Relaxed point defects in ZnGa2Se4 (I-4)

Each is one defect in a periodic cell, named by the atoms that it adds and removes. Nearby atoms may have rearranged, and its site needn't be the most stable one. Unless it was free, the lattice is the bulk crystal's, which may come from another functional.

One Zn vacancy (Ga32Se64Zn15, charge -2), relaxed in r2SCAN:
111
Lattice="0 -11.1339 -10.9341 -11.1339 0 -10.9341 11.1339 0 -10.9341" pbc="T T T"
Se 1.41 -9.801 -28.802
Zn 2.758 -8.361 -27.35
Se -1.313 -9.709 -25.901
Se 4.239 -9.711 -25.904
Se 1.32 -6.989 -25.891
Ga -2.782 -11.129 -24.606
Ga 2.774 -5.565 -24.571
Ga -8.364 -11.061 -24.511
Se -4.215 -9.668 -23.31
Se 1.353 -9.667 -23.311
Se 6.92 -9.656 -23.301
Se -1.348 -7.035 -23.314
Se 4.223 -7.045 -23.308
Se 1.362 -4.096 -23.296
Zn 5.594 -11.131 -21.862
Ga 2.789 -8.352 -21.856
Ga -2.785 -8.342 -21.871
Zn -0.012 -5.54 -21.854
Ga 8.395 -8.415 -21.8
Zn 5.568 -5.567 -21.849
Ga 2.739 -2.72 -21.799
Se 9.754 -9.821 -20.505
Se 1.379 -1.316 -20.504
Se -7.037 -9.754 -20.434
Se -1.462 -9.77 -20.42
Se 4.108 -9.779 -20.417
Se -4.1 -6.919 -20.42
Se 1.456 -6.931 -20.419
Se 7.029 -6.925 -20.428
Se -1.485 -4.209 -20.425
Se 4.106 -4.211 -20.428
Ga 11.072 -8.374 -19.212
Ga 0.06 -2.762 -19.211
Ga -5.573 -8.356 -19.14
Ga 0.003 -8.353 -19.105
Ga 5.585 -8.347 -19.127
Ga 5.549 -2.789 -19.127
Se 7.028 -9.831 -17.869
Se 9.707 -6.868 -17.851
Se 1.426 -4.269 -17.852
Se -1.412 -1.338 -17.865
Se 4.106 -1.306 -17.868
Se -4.139 -9.819 -17.842
Se 1.434 -9.829 -17.831
Se -6.998 -6.882 -17.841
Se -1.435 -6.886 -17.827
Se 4.135 -6.889 -17.842
Se -4.138 -4.254 -17.842
Se 7 -4.246 -17.841
Ga 5.575 -11.115 -16.411
Zn -2.773 -8.376 -16.375
Zn 2.794 -8.36 -16.377
Zn 8.362 -8.343 -16.42
Ga -5.568 -5.568 -16.39
Ga 0.019 -5.57 -16.391
Ga 5.567 -5.567 -16.403
Ga 11.114 -5.565 -16.392
Zn -2.763 -2.776 -16.412
Zn 2.77 -2.794 -16.42
Zn 8.34 -2.772 -16.378
Ga -0.001 -0.001 -16.436
Ga 5.558 -0.02 -16.411
Se 4.27 -9.71 -14.957
Se 6.895 -6.993 -14.966
Se -1.322 -4.148 -14.956
Se 4.239 -4.142 -14.965
Se -4.242 -1.424 -14.967
Se 1.313 -1.426 -14.968
Se 6.863 -1.425 -14.957
Se -1.346 -9.739 -14.928
Se -4.243 -6.991 -14.949
Se 1.315 -7.011 -14.937
Se -6.891 -4.144 -14.947
Se 9.818 -4.124 -14.939
Ga 2.789 -5.578 -13.657
Ga 8.345 -5.556 -13.657
Ga 2.781 -0.006 -13.672
Ga -2.775 -5.571 -13.635
Ga 8.363 -0.073 -13.578
Se -1.36 -7.041 -12.363
Se 4.227 -7.029 -12.379
Se -4.222 -4.089 -12.374
Se 1.348 -4.1 -12.378
Se 6.907 -4.105 -12.379
Se -6.92 -1.481 -12.368
Se -1.353 -1.468 -12.376
Se 4.214 -1.469 -12.378
Se 1.32 -9.722 -12.308
Se 9.812 -1.414 -12.31
Ga 2.729 -8.383 -11.001
Ga 8.404 -2.752 -11.001
Zn 0.012 -5.595 -10.92
Zn 5.567 -5.567 -10.942
Ga -2.79 -2.783 -10.921
Ga 2.784 -2.791 -10.937
Zn -5.597 -0.005 -10.928
Zn 0 0 -10.927
Se 1.485 -6.928 -9.49
Se -1.456 -4.205 -9.485
Se 4.1 -4.216 -9.487
Se -4.11 -1.356 -9.483
Se 1.462 -1.364 -9.486
Se 7.036 -1.38 -9.5
Ga -0.003 -2.781 -8.171
Ga 5.572 -2.778 -8.206
Se 1.435 -4.249 -6.893
Se -1.434 -1.305 -6.898
Se 4.139 -1.317 -6.906
Zn 2.773 -2.76 -5.44
Ga 0 -0.001 -5.426
Se 1.347 -1.396 -3.993

Zn in place of one Ga atom (Ga31Se64Zn17, charge -1), relaxed in r2SCAN:
112
Lattice="0 -11.1339 -10.9341 -11.1339 0 -10.9341 11.1339 0 -10.9341" pbc="T T T"
Zn -0.003 -11.132 -32.779
Se 1.457 -9.817 -28.806
Zn 2.76 -8.379 -27.362
Zn -0.001 -11.133 -27.339
Ga 5.552 -11.127 -27.333
Zn -2.754 -8.37 -27.308
Ga -0.007 -5.581 -27.339
Se -1.325 -9.689 -25.873
Se 4.25 -9.7 -25.888
Se 1.322 -6.993 -25.892
Ga -2.775 -11.097 -24.63
Ga 8.346 -11.132 -24.587
Ga -2.784 -5.575 -24.598
Se -4.23 -9.67 -23.306
Se 1.365 -9.675 -23.325
Se 6.92 -9.658 -23.304
Se -1.346 -7.044 -23.322
Se 4.223 -7.036 -23.317
Se 1.36 -4.105 -23.311
Zn -5.572 -11.13 -21.863
Ga -2.791 -8.352 -21.883
Ga 2.783 -8.359 -21.883
Ga 8.36 -8.349 -21.854
Zn -0.006 -5.571 -21.872
Zn 5.565 -5.566 -21.864
Ga -2.784 -2.79 -21.856
Ga 2.773 -2.78 -21.854
Se -7.037 -9.781 -20.424
Se -1.464 -9.775 -20.434
Se 4.106 -9.77 -20.425
Se 9.674 -9.765 -20.412
Se -4.101 -6.922 -20.427
Se 1.475 -6.92 -20.434
Se 7.03 -6.918 -20.421
Se -1.467 -4.23 -20.436
Se 4.102 -4.212 -20.42
Se 1.456 -1.363 -20.413
Ga -11.09 -8.36 -19.104
Ga -5.572 -8.351 -19.135
Ga 5.572 -8.35 -19.12
Ga 0.003 -8.345 -19.144
Ga -5.561 -2.785 -19.136
Ga -0.041 -2.777 -19.106
Ga 5.567 -2.785 -19.12
Se -4.137 -9.822 -17.851
Se 1.433 -9.819 -17.853
Se 9.7 -6.881 -17.856
Se 1.434 -4.256 -17.855
Se 7.004 -4.263 -17.851
Se -1.451 -1.324 -17.869
Se 7.004 -9.821 -17.849
Se -6.994 -6.882 -17.845
Se -1.428 -6.885 -17.846
Se 4.136 -6.875 -17.848
Se -4.136 -4.256 -17.848
Se 4.134 -1.318 -17.846
Ga -0.001 -11.132 -16.403
Zn -2.792 -8.348 -16.4
Zn 2.782 -8.344 -16.398
Ga -5.568 -5.564 -16.411
Ga 5.567 -5.564 -16.392
Ga 0.003 -5.55 -16.404
Zn -8.348 -2.784 -16.4
Zn -2.766 -2.753 -16.428
Zn 2.75 -2.762 -16.373
Zn 8.347 -2.788 -16.399
Ga -5.551 -0.006 -16.4
Se -1.321 -9.705 -14.956
Se 4.247 -9.707 -14.96
Se -4.258 -6.994 -14.956
Se 1.314 -6.989 -14.956
Se 6.884 -6.993 -14.963
Se -6.878 -4.135 -14.956
Se -1.325 -4.135 -14.959
Se 4.248 -4.138 -14.962
Se 9.816 -4.141 -14.957
Se -4.254 -1.433 -14.951
Se 6.885 -1.424 -14.958
Se 1.321 -1.444 -14.938
Ga -8.346 -5.57 -13.671
Ga -2.784 -5.566 -13.672
Ga 2.786 -5.561 -13.664
Ga -8.343 -0.003 -13.654
Ga 2.778 -0.041 -13.696
Se 1.357 -9.67 -12.371
Se -1.355 -7.034 -12.38
Se 4.216 -7.04 -12.384
Se -4.217 -4.103 -12.382
Se 1.348 -4.095 -12.385
Se 6.921 -4.098 -12.382
Se -6.916 -1.481 -12.373
Se -1.362 -1.466 -12.395
Se 4.234 -1.47 -12.374
Se 9.781 -1.467 -12.372
Ga 2.788 -2.78 -10.95
Zn -0.004 0 -10.955
Ga 2.781 -8.341 -10.922
Zn 0.001 -5.561 -10.937
Zn 5.564 -5.566 -10.934
Ga -2.784 -2.772 -10.948
Zn 5.567 -0.002 -10.928
Se 1.462 -6.902 -9.502
Se -1.478 -4.21 -9.5
Se 4.097 -4.208 -9.493
Se -4.109 -1.36 -9.492
Se 1.461 -1.356 -9.502
Se 7.034 -1.35 -9.489
Ga -0.001 -2.79 -8.211
Se 1.431 -4.253 -6.915
Se -1.429 -1.319 -6.916
Se 4.14 -1.316 -6.914
Se 1.319 -1.424 -4.021
